Relaxed structures from a DFT study of an adlayer of acac on Al/Rh-terminated RhAl(110)

They can include metastable forms and reference structures, such as a clean host or a free molecule. Learned potentials proposed many of the starting structures, and made any amorphous part.

A slab (Al56C25H35O10Rh56), relaxed in rev-vdW-DF2 with the first 56 atoms held:
182
Lattice="14.6469 0 0 -4.8823 12.0831 0 0 0 27.5" pbc="T T F"
Al 3.662 0 6
Al 10.985 0 6
Rh 1.221 0.863 6
Rh 8.544 0.863 6
Al 6.103 1.726 6
Al 13.426 1.726 6
Rh 3.662 2.589 6
Rh 10.985 2.589 6
Al 1.221 3.452 6
Al 8.544 3.452 6
Rh -1.221 4.315 6
Rh 6.103 4.315 6
Al 3.662 5.178 6
Al 10.985 5.178 6
Rh 1.221 6.042 6
Rh 8.544 6.042 6
Al -1.221 6.905 6
Al 6.103 6.905 6
Rh 3.662 7.768 6
Rh 10.985 7.768 6
Al 1.221 8.631 6
Al 8.544 8.631 6
Rh -1.221 9.494 6
Rh 6.103 9.494 6
Al -3.662 10.357 6
Al 3.662 10.357 6
Rh 1.221 11.22 6
Rh 8.544 11.22 6
Al 0 0 8.114
Al 7.323 0 8.114
Rh 4.882 0.863 8.114
Rh 12.206 0.863 8.114
Al 2.441 1.726 8.114
Al 9.765 1.726 8.114
Rh 0 2.589 8.114
Rh 7.323 2.589 8.114
Al 4.882 3.452 8.114
Al 12.206 3.452 8.114
Rh 2.441 4.315 8.114
Rh 9.765 4.315 8.114
Al 0 5.178 8.114
Al 7.323 5.178 8.114
Rh -2.441 6.042 8.114
Rh 4.882 6.042 8.114
Al 2.441 6.905 8.114
Al 9.765 6.905 8.114
Rh 0 7.768 8.114
Rh 7.323 7.768 8.114
Al -2.441 8.631 8.114
Al 4.882 8.631 8.114
Rh 2.441 9.494 8.114
Rh 9.765 9.494 8.114
Al 0 10.357 8.114
Al 7.323 10.357 8.114
Rh -2.441 11.22 8.114
Rh 4.882 11.22 8.114
Al 10.991 0.002 10.199
Rh 1.236 0.864 10.182
Rh 8.527 0.858 10.18
Al 6.097 1.727 10.219
Al 13.427 1.74 10.187
Rh 3.653 2.593 10.212
Rh 10.98 2.6 10.16
Al 1.217 3.46 10.209
Al 8.535 3.454 10.197
Rh -1.213 4.311 10.186
Rh 6.087 4.314 10.17
Al 3.665 5.173 10.21
Al 10.989 5.171 10.213
Rh 1.217 6.048 10.169
Rh 8.538 6.063 10.213
Al -1.209 6.902 10.199
Al 6.102 6.912 10.243
Rh 3.678 7.771 10.201
Rh 10.961 7.787 10.201
Al 1.219 8.633 10.22
Rh -1.208 9.49 10.187
Al 3.656 10.35 10.223
Al -3.636 10.36 10.185
Rh 1.219 11.215 10.214
Rh 8.57 11.172 10.227
Al -1.217 12.073 10.215
Al 8.505 8.605 10.251
Rh 6.109 9.489 10.269
Rh 12.212 0.928 12.145
Rh 4.855 0.868 12.174
Rh -0.009 2.599 12.183
Rh 7.301 2.632 12.206
Rh 2.413 4.33 12.185
Rh 9.764 4.274 12.184
Rh -2.386 6.013 12.162
Rh 4.868 6.026 12.216
Rh 0.003 7.75 12.218
Rh 2.404 9.5 12.195
Rh -2.466 11.178 12.188
Rh 4.811 11.344 12.184
Al -0.002 0.059 12.311
Al 9.744 1.769 12.336
Al 7.299 5.17 12.322
Al 2.414 6.886 12.336
Rh 9.805 9.363 12.262
Rh 7.344 7.781 12.362
Al -2.392 8.579 12.357
Al 9.885 6.803 12.55
Al 7.303 10.444 12.51
Al 7.305 0.029 12.556
Al 2.423 1.716 12.572
Al 4.873 8.591 12.602
Al 4.862 3.447 12.656
Al 12.204 3.458 12.699
Al 0.014 5.165 12.705
Al -0.006 10.334 12.715
O 8.761 10.505 13.839
O 6.026 10.508 13.928
O 4.086 8.721 14.336
C 9.158 9.273 14.295
O 2.234 1.47 14.426
O 9.562 6.466 14.368
O 2.103 12.012 14.379
O 4.43 3.326 14.498
C 8.045 8.301 14.453
O 12.073 3.413 14.572
O -0.204 5.018 14.563
O -0.29 10.521 14.576
C 8.368 6.944 14.682
H 11.567 0.842 14.85
H 7.213 2.509 14.954
H 7.162 8.675 14.983
H -3.638 10.056 15.027
H 4.316 5.884 15.102
C 5.759 11.013 15.109
H 7.407 5.067 15.183
H -0.146 7.625 15.163
C 10.243 9.334 15.338
C 6.535 0.563 15.404
H -0.258 2.014 15.369
C 1.846 2.171 15.435
C 3.688 3.876 15.397
C 3.904 9.405 15.419
H 9.691 3.899 15.529
C -0.836 5.656 15.485
H 10.709 8.349 15.476
C 11.512 0.035 15.607
C 11.786 4.179 15.565
C 7.517 6.092 15.573
H 1.813 9.138 15.601
H 6.529 6.543 15.711
C -0.333 11.158 15.692
H 7.662 11.752 15.735
C 7.265 1.802 15.811
C 4.705 10.481 15.843
C 2.5 3.321 15.896
C 4.158 5.188 15.949
H 8.333 1.579 15.959
C -2.082 5.263 15.996
C -0.173 6.895 16
C 5.409 0.112 16.097
C 0.556 1.74 16.07
H 0.529 0.644 16.174
C 2.711 9 16.228
C 10.504 3.85 16.273
H 0.873 6.674 16.256
H 9.808 9.659 16.305
H -2.365 11.305 16.304
H 5.13 5.048 16.445
H 2.771 7.93 16.474
H -1.655 9.696 16.544
H 11.148 0.441 16.561
H 10.546 2.816 16.647
H 8.022 6.017 16.554
C -1.453 10.772 16.622
H 6.843 2.275 16.708
H 2.014 3.862 16.708
H 3.446 5.623 16.662
H 12.164 5.854 16.82
H 4.461 10.941 16.8
H -0.689 7.339 16.862
H 5.151 0.625 17.024
H 0.37 2.222 17.038
H 10.287 4.534 17.104
H 2.605 9.588 17.148
H -1.24 11.045 17.664

A slab (Al56C25H35O10Rh56), relaxed in rev-vdW-DF2 with the first 56 atoms held:
182
Lattice="14.6469 0 0 -4.8823 12.0831 0 0 0 27.5" pbc="T T F"
Al 3.662 0 6
Al 10.985 0 6
Rh 1.221 0.863 6
Rh 8.544 0.863 6
Al 6.103 1.726 6
Al 13.426 1.726 6
Rh 3.662 2.589 6
Rh 10.985 2.589 6
Al 1.221 3.452 6
Al 8.544 3.452 6
Rh -1.221 4.315 6
Rh 6.103 4.315 6
Al 3.662 5.178 6
Al 10.985 5.178 6
Rh 1.221 6.042 6
Rh 8.544 6.042 6
Al -1.221 6.905 6
Al 6.103 6.905 6
Rh 3.662 7.768 6
Rh 10.985 7.768 6
Al 1.221 8.631 6
Al 8.544 8.631 6
Rh -1.221 9.494 6
Rh 6.103 9.494 6
Al -3.662 10.357 6
Al 3.662 10.357 6
Rh 1.221 11.22 6
Rh 8.544 11.22 6
Al 0 0 8.114
Al 7.323 0 8.114
Rh 4.882 0.863 8.114
Rh 12.206 0.863 8.114
Al 2.441 1.726 8.114
Al 9.765 1.726 8.114
Rh 0 2.589 8.114
Rh 7.323 2.589 8.114
Al 4.882 3.452 8.114
Al 12.206 3.452 8.114
Rh 2.441 4.315 8.114
Rh 9.765 4.315 8.114
Al 0 5.178 8.114
Al 7.323 5.178 8.114
Rh -2.441 6.042 8.114
Rh 4.882 6.042 8.114
Al 2.441 6.905 8.114
Al 9.765 6.905 8.114
Rh 0 7.768 8.114
Rh 7.323 7.768 8.114
Al -2.441 8.631 8.114
Al 4.882 8.631 8.114
Rh 2.441 9.494 8.114
Rh 9.765 9.494 8.114
Al 0 10.357 8.114
Al 7.323 10.357 8.114
Rh -2.441 11.22 8.114
Rh 4.882 11.22 8.114
Rh 1.21 0.872 10.16
Rh 8.555 0.877 10.187
Al 6.098 1.734 10.215
Al 13.433 1.724 10.218
Rh 3.671 2.584 10.179
Al 1.217 3.448 10.218
Al 8.546 3.458 10.242
Rh 6.098 4.327 10.218
Al 3.665 5.164 10.203
Al 10.983 5.173 10.242
Rh 1.19 6.036 10.214
Rh 8.556 6.006 10.194
Al -1.23 6.914 10.227
Al 6.104 6.907 10.204
Rh 3.658 7.771 10.173
Rh 10.981 7.774 10.176
Al 1.201 8.64 10.219
Al 8.541 8.644 10.198
Rh -1.216 9.488 10.194
Rh 6.094 9.493 10.192
Al 3.653 10.348 10.199
Al -3.655 10.35 10.214
Rh 1.222 11.224 10.172
Rh 8.547 11.208 10.164
Al -1.21 12.071 10.209
Al 6.111 12.067 10.201
Rh 10.965 2.614 10.262
Rh -1.212 4.306 10.277
Rh 12.237 0.792 12.167
Rh 4.892 0.851 12.212
Rh 0.119 2.455 12.246
Rh 7.292 2.603 12.19
Rh 2.458 4.314 12.173
Rh 4.845 6.078 12.183
Rh 12.179 6.101 12.202
Rh 7.319 7.819 12.163
Rh -0.069 7.869 12.228
Rh 2.413 9.501 12.196
Rh 9.744 9.514 12.211
Rh -2.427 11.216 12.183
Rh 4.865 11.193 12.16
Al 2.449 6.922 12.282
Al 9.723 6.989 12.316
Al 2.419 12.078 12.339
Al 2.504 1.667 12.35
Al 9.771 1.657 12.443
Al 12.229 3.372 12.414
Rh 9.69 4.433 12.429
Al -4.847 12.036 12.382
Al 7.296 5.241 12.49
Al 0.021 5.261 12.592
Al 4.867 8.63 12.573
Al 4.861 3.416 12.693
Al -2.485 8.696 12.696
Al 7.334 10.338 12.704
Al -0.024 10.381 12.752
O -0.026 3.86 13.919
O 11.848 3.405 14.21
O 6.698 5.297 14.247
O 0.16 6.445 14.162
O 9.621 1.591 14.341
C 10.861 4.328 14.33
H 12.134 6.106 14.323
O 4.888 8.702 14.43
O 7.04 10.567 14.544
O 4.584 3.542 14.554
C 9.485 3.957 14.612
O -2.437 8.772 14.591
O -0.021 10.401 14.639
C 9.065 2.623 14.876
C 11.332 5.625 14.944
H 8.891 4.725 15.108
H 10.525 6.358 15.075
H 7.241 7.709 15.062
H 9.76 9.672 15.077
C 0.001 3.794 15.215
H 2.369 9.296 15.196
H 7.154 1.827 15.351
H 0.925 1.896 15.447
H 13.809 1.865 15.367
C 6.336 5.804 15.372
C 0.054 6.248 15.436
C 4.464 9.365 15.447
H 4.973 0.865 15.502
C -2.812 9.639 15.466
C -0.682 10.989 15.573
C 6.397 10.958 15.581
H 11.77 0.934 15.694
C 4.5 4.143 15.685
C 0.014 2.422 15.787
H 0.277 8.347 15.784
C 7.975 2.349 15.869
H 11.803 5.405 15.92
C 7.112 6.981 15.884
C 0.023 4.956 15.988
H 3.037 7.887 16.039
C 3.109 8.982 15.96
C 10.423 9.512 15.954
C 5.184 10.408 16.04
C -1.996 10.674 15.957
C 5.284 5.236 16.101
C 4.917 0.041 16.242
H 8.123 6.656 16.187
C 11.884 0.033 16.323
H 7.586 3.259 16.341
H 2.46 4.069 16.274
C -0.056 7.451 16.318
H 10.231 8.486 16.304
H 3.336 2.546 16.517
H 1.071 11.829 16.465
H 8.078 11.942 16.465
H 8.364 1.66 16.638
C 3.421 3.638 16.604
H -1.114 7.603 16.588
H 6.624 7.467 16.739
H 10.171 10.23 16.746
H -2.427 11.293 16.745
H -0.032 2.424 16.884
H 2.858 9.456 16.919
H 4.746 10.867 16.926
H -0.013 4.858 17.073
H 5.056 5.667 17.076
H 4.419 0.397 17.153
H 11.402 0.214 17.293
H 0.512 7.313 17.25
H 3.588 3.925 17.65

A slab (Al56C25H35O10Rh56), relaxed in rev-vdW-DF2 with the first 56 atoms held:
182
Lattice="14.6469 0 0 -4.8823 12.0831 0 0 0 27.5" pbc="T T F"
Al 3.662 0 6
Al 10.985 0 6
Rh 1.221 0.863 6
Rh 8.544 0.863 6
Al 6.103 1.726 6
Al 13.426 1.726 6
Rh 3.662 2.589 6
Rh 10.985 2.589 6
Al 1.221 3.452 6
Al 8.544 3.452 6
Rh -1.221 4.315 6
Rh 6.103 4.315 6
Al 3.662 5.178 6
Al 10.985 5.178 6
Rh 1.221 6.042 6
Rh 8.544 6.042 6
Al -1.221 6.905 6
Al 6.103 6.905 6
Rh 3.662 7.768 6
Rh 10.985 7.768 6
Al 1.221 8.631 6
Al 8.544 8.631 6
Rh -1.221 9.494 6
Rh 6.103 9.494 6
Al -3.662 10.357 6
Al 3.662 10.357 6
Rh 1.221 11.22 6
Rh 8.544 11.22 6
Al 0 0 8.114
Al 7.323 0 8.114
Rh 4.882 0.863 8.114
Rh 12.206 0.863 8.114
Al 2.441 1.726 8.114
Al 9.765 1.726 8.114
Rh 0 2.589 8.114
Rh 7.323 2.589 8.114
Al 4.882 3.452 8.114
Al 12.206 3.452 8.114
Rh 2.441 4.315 8.114
Rh 9.765 4.315 8.114
Al 0 5.178 8.114
Al 7.323 5.178 8.114
Rh -2.441 6.042 8.114
Rh 4.882 6.042 8.114
Al 2.441 6.905 8.114
Al 9.765 6.905 8.114
Rh 0 7.768 8.114
Rh 7.323 7.768 8.114
Al -2.441 8.631 8.114
Al 4.882 8.631 8.114
Rh 2.441 9.494 8.114
Rh 9.765 9.494 8.114
Al 0 10.357 8.114
Al 7.323 10.357 8.114
Rh -2.441 11.22 8.114
Rh 4.882 11.22 8.114
Rh 1.211 0.873 10.16
Rh 8.555 0.878 10.187
Al 6.098 1.736 10.215
Al 13.434 1.726 10.217
Rh 3.672 2.584 10.178
Al 1.219 3.449 10.219
Al 8.547 3.459 10.243
Rh 6.099 4.328 10.218
Al 3.667 5.165 10.203
Al 10.985 5.174 10.243
Rh 1.192 6.037 10.215
Rh 8.557 6.006 10.195
Al -1.228 6.916 10.227
Al 6.106 6.907 10.205
Rh 3.659 7.772 10.172
Rh 10.982 7.774 10.176
Al 1.202 8.641 10.219
Al 8.542 8.644 10.198
Rh -1.215 9.489 10.193
Rh 6.095 9.493 10.192
Al 3.654 10.348 10.199
Al -3.653 10.351 10.213
Rh 1.223 11.225 10.172
Rh 8.547 11.209 10.165
Al -1.208 12.072 10.209
Al 6.112 12.068 10.2
Rh 10.966 2.615 10.261
Rh -1.211 4.307 10.277
Rh 12.239 0.795 12.165
Rh 4.894 0.856 12.214
Rh 0.123 2.458 12.246
Rh 7.293 2.605 12.191
Rh 2.465 4.314 12.174
Rh -2.465 6.104 12.202
Rh 4.848 6.08 12.185
Rh 7.322 7.821 12.162
Rh -0.069 7.874 12.229
Rh 2.416 9.502 12.197
Rh 9.748 9.515 12.208
Rh -2.425 11.219 12.182
Rh 4.865 11.196 12.159
Al 2.453 6.923 12.283
Al 9.726 6.99 12.316
Al 2.42 12.08 12.34
Al 2.508 1.671 12.352
Al 9.772 1.66 12.444
Al 12.234 3.372 12.413
Rh 9.697 4.431 12.43
Al -4.844 12.039 12.38
Al 7.301 5.241 12.49
Al 0.024 5.264 12.584
Al 4.868 8.631 12.575
Al 4.864 3.42 12.707
Al -2.482 8.699 12.699
Al 7.34 10.341 12.694
Al -0.022 10.385 12.753
O -0.017 3.869 13.917
O 0.169 6.456 14.147
O 11.86 3.4 14.21
O 9.63 1.59 14.343
C 10.875 4.325 14.332
O 6.73 5.312 14.252
H 12.152 6.101 14.316
O 4.931 8.76 14.429
O 7.086 10.617 14.532
O 4.614 3.558 14.572
C 9.499 3.957 14.614
O -2.441 8.779 14.593
O -0.024 10.41 14.639
C 9.077 2.623 14.879
C 11.352 5.622 14.941
H 8.906 4.725 15.11
H 10.547 6.356 15.078
H 7.26 7.735 15.051
H 9.756 9.688 15.076
C 0.043 3.809 15.212
H 2.417 9.367 15.191
H 7.158 1.846 15.35
H 1 1.929 15.44
H 13.885 1.868 15.38
C 6.369 5.827 15.374
C 0.088 6.265 15.424
C 4.512 9.422 15.448
H 4.973 0.873 15.508
C -2.816 9.649 15.465
C -0.684 10.997 15.573
C 6.454 11.002 15.578
H 11.827 0.978 15.696
C 4.535 4.165 15.7
C 0.084 2.441 15.789
H 0.371 8.354 15.776
C 7.987 2.351 15.873
H 11.831 5.402 15.914
C 7.144 7.008 15.875
C 0.073 4.975 15.981
H 3.071 7.958 16.045
C 3.152 9.053 15.959
C 10.419 9.525 15.953
C 5.244 10.454 16.045
C -2 10.684 15.956
C 5.318 5.263 16.107
C 4.916 0.047 16.245
H 8.16 6.688 16.166
C 11.949 0.073 16.319
H 2.501 4.097 16.309
C -0.011 7.472 16.3
H 10.225 8.498 16.301
H 7.611 3.26 16.357
H 8.145 11.982 16.445
H 3.375 2.572 16.546
H -1.073 7.664 16.524
H 1.07 11.834 16.469
H 8.369 1.646 16.631
C 3.464 3.663 16.629
H 6.664 7.493 16.736
H 10.168 10.242 16.745
H -2.431 11.304 16.743
H 0.052 2.445 16.886
H 2.902 9.533 16.914
H 4.814 10.913 16.936
H 0.061 4.88 17.067
H 5.093 5.698 17.081
H 4.417 0.401 17.157
H 11.481 0.248 17.296
H 0.515 7.318 17.253
H 3.642 3.952 17.674

A slab (Al56C30H42O12Rh56), relaxed in rev-vdW-DF2 with the first 56 atoms held:
196
Lattice="14.6469 0 0 -4.8823 12.0831 0 0 0 27.5" pbc="T T F"
Al 3.662 0 6
Al 10.985 0 6
Rh 1.221 0.863 6
Rh 8.544 0.863 6
Al 6.103 1.726 6
Al 13.426 1.726 6
Rh 3.662 2.589 6
Rh 10.985 2.589 6
Al 1.221 3.452 6
Al 8.544 3.452 6
Rh -1.221 4.315 6
Rh 6.103 4.315 6
Al 3.662 5.178 6
Al 10.985 5.178 6
Rh 1.221 6.042 6
Rh 8.544 6.042 6
Al -1.221 6.905 6
Al 6.103 6.905 6
Rh 3.662 7.768 6
Rh 10.985 7.768 6
Al 1.221 8.631 6
Al 8.544 8.631 6
Rh -1.221 9.494 6
Rh 6.103 9.494 6
Al -3.662 10.357 6
Al 3.662 10.357 6
Rh 1.221 11.22 6
Rh 8.544 11.22 6
Al 0 0 8.114
Al 7.323 0 8.114
Rh 4.882 0.863 8.114
Rh 12.206 0.863 8.114
Al 2.441 1.726 8.114
Al 9.765 1.726 8.114
Rh 0 2.589 8.114
Rh 7.323 2.589 8.114
Al 4.882 3.452 8.114
Al 12.206 3.452 8.114
Rh 2.441 4.315 8.114
Rh 9.765 4.315 8.114
Al 0 5.178 8.114
Al 7.323 5.178 8.114
Rh -2.441 6.042 8.114
Rh 4.882 6.042 8.114
Al 2.441 6.905 8.114
Al 9.765 6.905 8.114
Rh 0 7.768 8.114
Rh 7.323 7.768 8.114
Al -2.441 8.631 8.114
Al 4.882 8.631 8.114
Rh 2.441 9.494 8.114
Rh 9.765 9.494 8.114
Al 0 10.357 8.114
Al 7.323 10.357 8.114
Rh -2.441 11.22 8.114
Rh 4.882 11.22 8.114
Al 3.666 0.007 10.21
Al 10.99 0.007 10.211
Rh 1.228 0.845 10.186
Rh 8.552 0.845 10.186
Al 6.105 1.732 10.216
Al 13.428 1.732 10.216
Rh 3.665 2.598 10.174
Rh 10.988 2.597 10.174
Al 1.216 3.449 10.202
Al 8.539 3.449 10.201
Rh -1.222 4.319 10.204
Rh 6.101 4.319 10.203
Al 3.665 5.17 10.204
Al 10.989 5.17 10.203
Rh 1.21 6.032 10.168
Rh 8.534 6.032 10.168
Al -1.24 6.896 10.216
Al 6.083 6.896 10.216
Rh 3.671 7.779 10.187
Rh 10.994 7.779 10.186
Al 1.207 8.631 10.195
Al 8.531 8.631 10.195
Rh -1.234 9.508 10.219
Rh 6.09 9.508 10.22
Al -3.65 10.357 10.243
Al 3.674 10.357 10.243
Rh 1.237 11.219 10.226
Rh 8.56 11.219 10.226
Rh 4.889 0.896 12.196
Rh 12.213 0.895 12.196
Rh -0.005 2.609 12.185
Rh 7.319 2.609 12.185
Rh 2.438 4.307 12.196
Rh 9.762 4.306 12.194
Rh 4.858 5.989 12.203
Rh 12.18 5.992 12.203
Rh -0.052 7.735 12.171
Rh 7.273 7.736 12.17
Rh 2.489 9.404 12.19
Rh 9.814 9.404 12.191
Rh -2.503 11.332 12.242
Rh 4.821 11.33 12.243
Al 2.433 1.763 12.345
Al 9.756 1.762 12.344
Al 2.422 6.857 12.272
Al 9.747 6.858 12.272
Al -0.001 10.359 12.323
Al 7.323 10.359 12.324
Al 0.007 5.168 12.565
Al 7.331 5.168 12.562
Al -0.001 0.082 12.673
Al 7.322 0.081 12.669
Al 4.87 3.447 12.731
Al 12.192 3.447 12.726
Al -2.505 8.501 12.915
Al 4.818 8.499 12.908
O -2.12 10.088 14.022
O 0.881 10.137 13.958
O 5.201 10.077 14.023
O 8.205 10.143 13.961
O -0.245 5.059 14.411
O 7.094 5.066 14.409
O 0.047 0.194 14.575
O 7.367 0.192 14.571
O 4.748 3.371 14.627
O 12.056 3.36 14.621
O 4.53 7.635 14.625
O -2.791 7.651 14.638
H 0.234 7.772 14.691
H 7.559 7.776 14.685
H 2.158 4.058 15.104
H 9.498 4.056 15.095
H 1.961 7.576 15.09
H 9.284 7.58 15.09
C 1.307 9.606 15.067
C 8.631 9.608 15.068
H -0.48 11.909 15.134
H 6.841 11.887 15.164
H 2.715 0.3 15.252
H 10.034 0.282 15.255
C 1.052 8.153 15.333
C 8.374 8.156 15.331
C -1.85 10.287 15.279
C 5.465 10.268 15.283
C 0.105 4.416 15.467
C 7.448 4.424 15.464
C -1.429 11.665 15.646
C 5.882 11.645 15.66
C 2.437 11.714 15.726
C 9.765 11.714 15.729
C 5.246 3.271 15.8
C 12.551 3.257 15.795
C 4.893 7.943 15.825
C -2.423 7.965 15.835
C 1.533 4.52 15.897
C 8.879 4.529 15.886
H 9.198 5.58 15.926
H 1.847 5.572 15.95
C 1.988 10.405 15.983
C 9.314 10.405 15.985
C -0.804 3.647 16.199
C 6.542 3.655 16.198
C -1.947 9.236 16.195
C 5.366 9.212 16.193
H 3.469 2.216 16.404
H 10.759 2.225 16.392
H 0.806 7.981 16.393
H 8.125 7.981 16.389
H -1.954 6.009 16.546
H 5.361 5.984 16.528
H 1.042 1.326 16.554
H 8.37 1.321 16.551
H -1.308 11.786 16.73
H 5.986 11.762 16.745
C 4.761 6.852 16.846
C 0.483 0.451 16.902
C 7.795 0.455 16.899
C 11.659 2.644 16.851
C 4.348 2.679 16.863
H 1.72 4.022 16.856
H 9.07 4.04 16.85
H 3.714 6.513 16.891
H 11.047 6.54 16.91
C -2.553 6.879 16.862
H 2.206 9.982 16.965
H 9.533 9.98 16.966
H -0.487 3.312 17.188
H 6.862 3.322 17.187
H -1.674 9.422 17.234
H 5.634 9.394 17.234
H 12.192 1.853 17.402
H 6.926 0.827 17.467
H 14.266 0.805 17.489
H 4.888 1.933 17.466
H 11.365 3.409 17.588
H 4.014 3.472 17.552
H -3.776 11.927 17.577
H 3.517 11.931 17.589
H 5.08 7.174 17.846
H -2.231 7.206 17.859

A slab (Al56C30H42O12Rh56), relaxed in rev-vdW-DF2 with the first 56 atoms held:
196
Lattice="14.6469 0 0 -4.8823 12.0831 0 0 0 27.5" pbc="T T F"
Al 3.662 0 6
Al 10.985 0 6
Rh 1.221 0.863 6
Rh 8.544 0.863 6
Al 6.103 1.726 6
Al 13.426 1.726 6
Rh 3.662 2.589 6
Rh 10.985 2.589 6
Al 1.221 3.452 6
Al 8.544 3.452 6
Rh -1.221 4.315 6
Rh 6.103 4.315 6
Al 3.662 5.178 6
Al 10.985 5.178 6
Rh 1.221 6.042 6
Rh 8.544 6.042 6
Al -1.221 6.905 6
Al 6.103 6.905 6
Rh 3.662 7.768 6
Rh 10.985 7.768 6
Al 1.221 8.631 6
Al 8.544 8.631 6
Rh -1.221 9.494 6
Rh 6.103 9.494 6
Al -3.662 10.357 6
Al 3.662 10.357 6
Rh 1.221 11.22 6
Rh 8.544 11.22 6
Al 0 0 8.114
Al 7.323 0 8.114
Rh 4.882 0.863 8.114
Rh 12.206 0.863 8.114
Al 2.441 1.726 8.114
Al 9.765 1.726 8.114
Rh 0 2.589 8.114
Rh 7.323 2.589 8.114
Al 4.882 3.452 8.114
Al 12.206 3.452 8.114
Rh 2.441 4.315 8.114
Rh 9.765 4.315 8.114
Al 0 5.178 8.114
Al 7.323 5.178 8.114
Rh -2.441 6.042 8.114
Rh 4.882 6.042 8.114
Al 2.441 6.905 8.114
Al 9.765 6.905 8.114
Rh 0 7.768 8.114
Rh 7.323 7.768 8.114
Al -2.441 8.631 8.114
Al 4.882 8.631 8.114
Rh 2.441 9.494 8.114
Rh 9.765 9.494 8.114
Al 0 10.357 8.114
Al 7.323 10.357 8.114
Rh -2.441 11.22 8.114
Rh 4.882 11.22 8.114
Rh 10.98 7.772 10.143
Al 3.673 0.002 10.204
Rh 1.237 0.847 10.159
Rh 8.563 0.853 10.234
Al 6.119 1.738 10.206
Al 13.428 1.696 10.186
Rh 3.664 2.603 10.24
Rh 10.979 2.598 10.203
Al 1.231 3.449 10.182
Al 8.569 3.448 10.229
Rh -1.221 4.315 10.193
Rh 6.089 4.313 10.185
Al 10.986 5.187 10.23
Rh 1.22 6.038 10.202
Rh 8.579 6.017 10.206
Al -1.227 6.922 10.199
Al 6.101 6.902 10.192
Rh 3.664 7.739 10.231
Al 1.202 8.616 10.206
Al 8.551 8.632 10.211
Rh -1.218 9.506 10.223
Rh 6.101 9.495 10.199
Al -3.659 10.35 10.21
Al 3.658 10.348 10.198
Rh 1.224 11.221 10.187
Rh 8.543 11.209 10.196
Al 6.105 12.075 10.22
Al 3.651 5.171 10.254
Rh 0.095 2.45 12.111
Rh 2.406 9.466 12.149
Rh 12.239 0.813 12.181
Rh 4.925 0.869 12.188
Rh 7.383 2.591 12.196
Rh 2.316 4.37 12.224
Rh 4.954 5.964 12.219
Rh 12.091 6.229 12.203
Rh 7.331 7.744 12.164
Rh -0.067 7.761 12.193
Rh 9.765 9.505 12.19
Rh 4.915 11.115 12.204
Rh -2.448 11.261 12.19
Al 12.305 3.378 12.3
Rh 9.88 4.336 12.35
Al 7.384 5.148 12.279
Al -0.149 5.153 12.394
Al 4.879 8.609 12.411
Al 2.426 12.064 12.403
Al 2.505 1.699 12.476
Al -0.012 10.371 12.541
Al 9.81 1.739 12.56
Al 4.937 3.449 12.602
Al 2.354 6.883 12.574
Al 7.339 10.323 12.641
Al 9.713 7.004 12.711
Al -2.487 8.687 12.711
Al 9.777 12.044 12.656
O -1.32 4.238 13.698
O 2.574 2.836 14.025
O 4.661 7.603 14.006
O 3.4 12.023 14.006
C 12.33 5.287 14.065
O 10.426 1.548 14.343
C 11.043 4.568 14.264
O 1.943 7.18 14.407
O -0.249 10.202 14.393
O 0.008 0.006 14.513
O 5.318 3.245 14.454
C 9.78 5.171 14.53
O 9.592 6.515 14.482
O 7.373 10.248 14.504
O -2.741 8.847 14.554
H 11.161 3.567 14.693
H 4.708 0.691 14.899
H -0.931 6.599 15.098
H 6.931 7.102 15.13
H 3.524 9.45 15.135
C 2.473 3.325 15.231
H 7.796 4.596 15.162
H 0.978 4.83 15.225
H 6.18 5.503 15.158
C 4.774 7.052 15.184
H 1.959 10.244 15.227
C 3.668 11.55 15.187
H 0.326 3.2 15.264
C -1.834 6.005 15.3
H 9.022 3.358 15.446
C -0.727 10.817 15.426
C 8.838 4.439 15.45
C 10.379 1.099 15.552
C 6.109 6.517 15.574
H -2.623 6.679 15.644
C 2.338 7.192 15.633
C 2.99 10.291 15.608
C 4.916 3.199 15.676
C 1.135 3.831 15.661
C -2.692 9.31 15.741
C 4.784 0.038 15.796
C 7.579 10.38 15.759
C 9.579 11.941 15.767
C 9.5 0.1 15.994
H 12.343 1.817 16.014
C 3.669 6.966 16.029
H 0.976 12.014 16.006
C 3.579 3.369 16.077
H -1.621 5.266 16.101
H 1.673 0.859 16.186
H 10.096 8.332 16.195
H 5.739 9.351 16.203
C -1.796 10.312 16.167
H 6.768 2.346 16.332
H 0.63 8.263 16.338
C 8.578 11.161 16.358
C 11.366 1.711 16.511
H 8.971 4.831 16.479
H 4.285 0.517 16.647
C 0.722 0.639 16.687
C 5.98 3.004 16.725
H 6.221 6.448 16.666
C 1.277 7.437 16.671
C 10.963 8.745 16.727
C 6.698 9.575 16.683
H 3.015 10.147 16.697
H 11.03 2.723 16.793
H 1.066 3.918 16.755
H 0.629 6.554 16.782
H 0.238 1.594 16.946
H 7.202 8.621 16.91
H 6.457 3.964 16.978
H 4.739 11.817 17.013
H 3.397 3.573 17.134
H 3.851 6.72 17.077
H -1.994 10.774 17.134
H 11.441 7.92 17.285
H 11.48 1.114 17.424
H 8.579 11.152 17.45
H 10.651 9.499 17.461
H 0.909 0.1 17.627
H 5.562 2.578 17.648
H 1.714 7.678 17.649
H 6.529 10.094 17.637
